Relaxed crystal structures

SbO2(OH) (P21/c), relaxed in r2SCAN:
{"group": "P2_1/n", "cell": {"a": 8.611, "b": 4.774, "c": 5.338, "beta": 88.96}, "sites": [["Sb", "4e", 0.0966, 0.9645, 0.2686], ["O", "4e", 0.0901, 0.1861, 0.9381], ["O", "4e", 0.0518, 0.7676, 0.5832], ["O", "4e", 0.286, 0.1549, 0.3782], ["H", "4e", 0.1213, 0.3848, 0.9492]]}

LiH3As2O7 (C2/m), relaxed in r2SCAN:
{"group": "C2/m", "cell": {"a": 11.465, "b": 9.175, "c": 5.62, "beta": 115.52}, "sites": [["Li", "4g", 0, 0.1512, 0], ["H", "4i", 0.3121, 0, 0.6743], ["H", "8j", 0.1309, 0.1522, 0.5058], ["As", "4h", 0, 0.3472, 0.5], ["As", "4i", 0.2707, 0, 0.0443], ["O", "4i", 0.1336, 0, 0.0674], ["O", "4i", 0.2325, 0, 0.7106], ["O", "4i", 0.4233, 0, 0.5902], ["O", "8j", 0.0747, 0.2197, 0.3709], ["O", "8j", 0.1368, 0.346, 0.8389]]}

LiH3As2O7 (P-1), relaxed in r2SCAN:
{"group": "P-1", "cell": {"a": 7.262, "b": 5.81, "c": 9.811, "alpha": 114.16, "beta": 89.54, "gamma": 59.54}, "sites": [["Li", "2i", 0.004, 0.9383, 0.1207], ["As", "2i", 0.7485, 0.6559, 0.2079], ["As", "2i", 0.1796, 0.5318, 0.2813], ["O", "2i", 0.9024, 0.6654, 0.348], ["O", "2i", 0.7915, 0.8229, 0.1214], ["O", "2i", 0.193, 0.779, 0.2481], ["O", "2i", 0.8189, 0.3056, 0.1], ["O", "2i", 0.2969, 0.177, 0.1283], ["O", "2i", 0.4874, 0.889, 0.3355], ["O", "2i", 0.2908, 0.4887, 0.4275], ["H", "2i", 0.3822, 0.8282, 0.2953], ["H", "2i", 0.2742, 0.1788, 0.0254], ["H", "2i", 0.3602, 0.2761, 0.4071]]}

Cs2SiO2(OH)2 (P-1), relaxed in r2SCAN:
{"group": "P-1", "cell": {"a": 6.323, "b": 6.294, "c": 8.463, "alpha": 75.02, "beta": 70.38, "gamma": 80.32}, "sites": [["Cs", "2i", 0.173, 0.1957, 0.3177], ["Cs", "2i", 0.2178, 0.7738, 0.0388], ["H", "2i", 0.2362, 0.4787, 0.526], ["H", "2i", 0.3879, 0.7174, 0.5722], ["Si", "2i", 0.3805, 0.3845, 0.7334], ["O", "2i", 0.1954, 0.3636, 0.6337], ["O", "2i", 0.288, 0.288, 0.9348], ["O", "2i", 0.3694, 0.7083, 0.367], ["O", "2i", 0.3748, 0.6644, 0.6957]]}

Cs2SiO2(OH)2 (C2/c), relaxed in r2SCAN:
{"group": "C2/c", "cell": {"a": 11.895, "b": 7.114, "c": 7.68, "beta": 112.65}, "sites": [["Cs", "8f", 0.1707, 0.1323, 0.2057], ["H", "8f", 0.0745, 0.3418, 0.5338], ["Si", "4e", 0, 0.5851, 0.25], ["O", "8f", 0.0548, 0.266, 0.6326], ["O", "8f", 0.111, 0.4648, 0.3974]]}

Cs2SiO2(OH)2 (P-1), relaxed in r2SCAN:
{"group": "P-1", "cell": {"a": 7.437, "b": 6.583, "c": 7.913, "alpha": 104.38, "beta": 119.25, "gamma": 60.17}, "sites": [["Cs", "2i", 0.0888, 0.2716, 0.2204], ["Cs", "2i", 0.7655, 0.9346, 0.2781], ["H", "2i", 0.7175, 0.3487, 0.5581], ["H", "2i", 0.5167, 0.2912, 0.9724], ["Si", "2i", 0.445, 0.5719, 0.2372], ["O", "2i", 0.7363, 0.2634, 0.6616], ["O", "2i", 0.6091, 0.2226, 0.8939], ["O", "2i", 0.7083, 0.4613, 0.3988], ["O", "2i", 0.3669, 0.3806, 0.0907]]}

KNa(OH)2 (I4/mcm), relaxed in r2SCAN:
{"group": "I4/mcm", "cell": {"a": 6.558, "c": 6.59}, "sites": [["K", "4a", 0, 0, 0.25], ["Na", "4b", 0, 0.5, 0.25], ["O", "8h", 0.168, 0.668, 0], ["H", "8h", 0.2717, 0.7717, 0]]}

KNa(OH)2 (P21/m), relaxed in r2SCAN:
{"group": "P2_1/m", "cell": {"a": 7.504, "b": 3.596, "c": 5.856, "beta": 111.75}, "sites": [["K", "2e", 0.6887, 0.25, 0.2239], ["Na", "2e", 0.1728, 0.25, 0.1726], ["O", "2e", 0.9853, 0.75, 0.2538], ["O", "2e", 0.4197, 0.75, 0.2443], ["H", "2e", -0.0237, 0.75, 0.4133], ["H", "2e", 0.4698, 0.75, 0.4212]]}
